Relaxed surfaces of Mo2B2Be3 (Cmmm)

Miller indices refer to the conventional cell with roughly a = 3.0 Å, b = 14.7 Å, c = 3.0 Å. A slab's termination, or an adsorbate's site, needn't be the most stable one. Unless it was free, the lattice is the bulk crystal's, which may come from another functional.

A (010) slab (2 B, 3 Be and 2 Mo atoms), relaxed in r2SCAN with the first 3 atoms held:
7
Lattice="3.0182 0 0 0 3.081 0 0 0 20.9239" pbc="T T F"
Be 1.509 1.541 6.152
Be 0 0 7.116
Mo 1.509 1.541 8.572
B 0 0 9.258
B 1.509 0 10.282
Mo 0 1.541 11.045
Be 1.509 0 12.291

A (010) slab with CO added as an adsorbate (8 B, 12 Be, 1 C, 8 Mo and 1 O atoms), relaxed in r2SCAN with the first 16 atoms held:
30
Lattice="0 6.1621 0 -6.0363 -3.081 0 0 0 20.9239" pbc="T T F"
Be -4.527 0 6.104
Be -1.509 0 6.104
Be -4.527 3.081 6.104
Be -1.509 3.081 6.104
Mo -3.018 -1.541 7.359
Mo -3.018 1.541 7.359
Mo 0 1.541 7.359
Mo 0 4.622 7.359
B -4.527 0 8.107
B -1.509 0 8.107
B -4.527 3.081 8.107
B -1.509 3.081 8.107
B -3.018 0 9.135
B 0 0 9.135
B -3.018 3.081 9.135
B 0 3.081 9.135
Mo -4.537 -1.499 9.93
Mo -4.522 1.532 9.901
Mo -1.537 1.53 9.851
Mo -1.475 4.578 9.9
Be -3.007 3.151 11.006
Be -2.862 -0.172 11.176
Be -0.296 0.103 11.317
Be -0.043 2.703 11.396
C -4.453 0.197 11.746
Be -5.654 1.422 12.208
Be -3.358 1.514 12.183
Be -4.577 3.41 12.309
Be -1.715 3.861 12.331
O -3.075 3.06 12.702

A (010) slab with CO added as an adsorbate (8 B, 12 Be, 1 C, 8 Mo and 1 O atoms), relaxed in r2SCAN with the first 12 atoms held:
30
Lattice="0 6.1621 0 -6.0363 -3.081 0 0 0 20.9239" pbc="T T F"
Be -4.527 -1.541 6.152
Be -4.527 1.541 6.152
Be -1.509 1.541 6.152
Be -1.509 4.622 6.152
Be -3.018 0 7.116
Be 0 0 7.116
Be -3.018 3.081 7.116
Be 0 3.081 7.116
Mo -4.527 -1.541 8.572
Mo -4.527 1.541 8.572
Mo -1.509 1.541 8.572
Mo -1.509 4.622 8.572
B -3.018 0 9.246
B -3.018 3.081 9.246
B 0 0.004 9.29
B 0 3.077 9.29
B -4.54 -0.011 10.289
B -1.497 0.011 10.289
B -4.54 3.092 10.289
B -1.497 3.07 10.289
Mo -3.026 1.541 11.017
Mo -3.01 4.622 11.017
Mo 0 4.622 11.051
Mo 0 1.54 11.295
Be -1.582 -0.102 12.291
Be -4.454 0.102 12.291
Be -4.454 2.979 12.291
Be -1.582 3.183 12.291
C 0 1.54 13.265
O 0 1.539 14.438

A (010) slab with CO added as an adsorbate (8 B, 12 Be, 1 C, 8 Mo and 1 O atoms), relaxed in r2SCAN with the first 16 atoms held:
30
Lattice="0 6.1621 0 -6.0363 -3.081 0 0 0 20.9239" pbc="T T F"
Be -4.527 0 6.104
Be -1.509 0 6.104
Be -4.527 3.081 6.104
Be -1.509 3.081 6.104
Mo -3.018 -1.541 7.359
Mo -3.018 1.541 7.359
Mo 0 1.541 7.359
Mo 0 4.622 7.359
B -4.527 0 8.107
B -1.509 0 8.107
B -4.527 3.081 8.107
B -1.509 3.081 8.107
B -3.018 0 9.135
B 0 0 9.135
B -3.018 3.081 9.135
B 0 3.081 9.135
Mo -4.538 1.525 9.735
Mo -1.522 4.64 9.838
Mo -1.498 1.55 9.861
Mo -4.506 -1.596 9.993
Be -3.132 0.193 11.097
Be -2.943 2.972 11.226
Be -5.978 2.949 11.289
Be -0.042 3.312 11.283
C -4.441 3.442 12.134
Be -1.797 5.117 12.147
Be -1.659 1.164 12.209
Be -4.456 1.688 12.201
Be -4.325 -0.688 12.519
O -4.33 -1.953 13.288

A (010) slab with CO added as an adsorbate (8 B, 12 Be, 1 C, 8 Mo and 1 O atoms), relaxed in r2SCAN with the first 12 atoms held:
30
Lattice="0 6.1621 0 -6.0363 -3.081 0 0 0 20.9239" pbc="T T F"
Be -4.527 -1.541 6.152
Be -4.527 1.541 6.152
Be -1.509 1.541 6.152
Be -1.509 4.622 6.152
Be -3.018 0 7.116
Be 0 0 7.116
Be -3.018 3.081 7.116
Be 0 3.081 7.116
Mo -4.527 -1.541 8.572
Mo -4.527 1.541 8.572
Mo -1.509 1.541 8.572
Mo -1.509 4.622 8.572
B -3.024 0.006 9.239
B -3.018 3.076 9.243
B -0.001 3.08 9.253
B 0 6.159 9.296
B -4.561 -0.009 10.28
B -1.524 -0.002 10.287
B -4.525 3.068 10.289
B -1.497 3.076 10.281
Mo -3.021 -1.531 10.987
Mo -3.034 1.532 11.001
Mo -0.014 4.623 11.096
Mo -6.027 -1.593 11.157
Be -4.451 -0.043 12.275
Be -1.617 3.135 12.274
Be -1.668 -0.087 12.386
Be -4.223 3.312 12.587
C -0.044 0.17 12.828
O -5.214 2.991 13.764

A (010) slab (8 B, 12 Be and 8 Mo atoms), relaxed in r2SCAN with the first 16 atoms held:
28
Lattice="0 6.1621 0 -6.0363 -3.081 0 0 0 20.9239" pbc="T T F"
Be -4.527 0 6.104
Be -1.509 0 6.104
Be -4.527 3.081 6.104
Be -1.509 3.081 6.104
Mo -3.018 -1.541 7.359
Mo -3.018 1.541 7.359
Mo 0 1.541 7.359
Mo 0 4.622 7.359
B -4.527 0 8.107
B -1.509 0 8.107
B -4.527 3.081 8.107
B -1.509 3.081 8.107
B -3.018 0 9.135
B 0 0 9.135
B -3.018 3.081 9.135
B 0 3.081 9.135
Mo -4.529 -1.534 9.833
Mo -4.529 1.536 9.833
Mo -1.507 1.535 9.832
Mo -1.507 4.627 9.831
Be -3.019 3.082 11.181
Be -3.014 0.002 11.299
Be -5.579 3.08 11.344
Be -0.434 3.083 11.33
Be -4.879 -1.104 12.204
Be -4.877 1.105 12.202
Be -1.137 1.11 12.199
Be -1.142 5.056 12.196

A (010) slab (8 B, 12 Be and 8 Mo atoms), relaxed in HSE06+D4 with the first 16 atoms held:
28
Lattice="0 6.1621 0 -6.0363 -3.081 0 0 0 20.9239" pbc="T T F"
Be -4.527 0 6.104
Be -1.509 0 6.104
Be -4.527 3.081 6.104
Be -1.509 3.081 6.104
Mo -3.018 -1.541 7.359
Mo -3.018 1.541 7.359
Mo 0 1.541 7.359
Mo 0 4.622 7.359
B -4.527 0 8.107
B -1.509 0 8.107
B -4.527 3.081 8.107
B -1.509 3.081 8.107
B -3.018 0 9.135
B 0 0 9.135
B -3.018 3.081 9.135
B 0 3.081 9.135
Mo -4.53 -1.538 9.802
Mo -4.53 1.538 9.802
Mo -1.507 1.539 9.8
Mo -1.507 4.624 9.8
Be -3.016 3.08 11.146
Be -3.012 0.001 11.242
Be -5.598 3.081 11.292
Be -0.41 3.081 11.276
Be -4.861 -1.099 12.149
Be -4.861 1.098 12.149
Be -1.143 1.107 12.142
Be -1.144 5.056 12.142
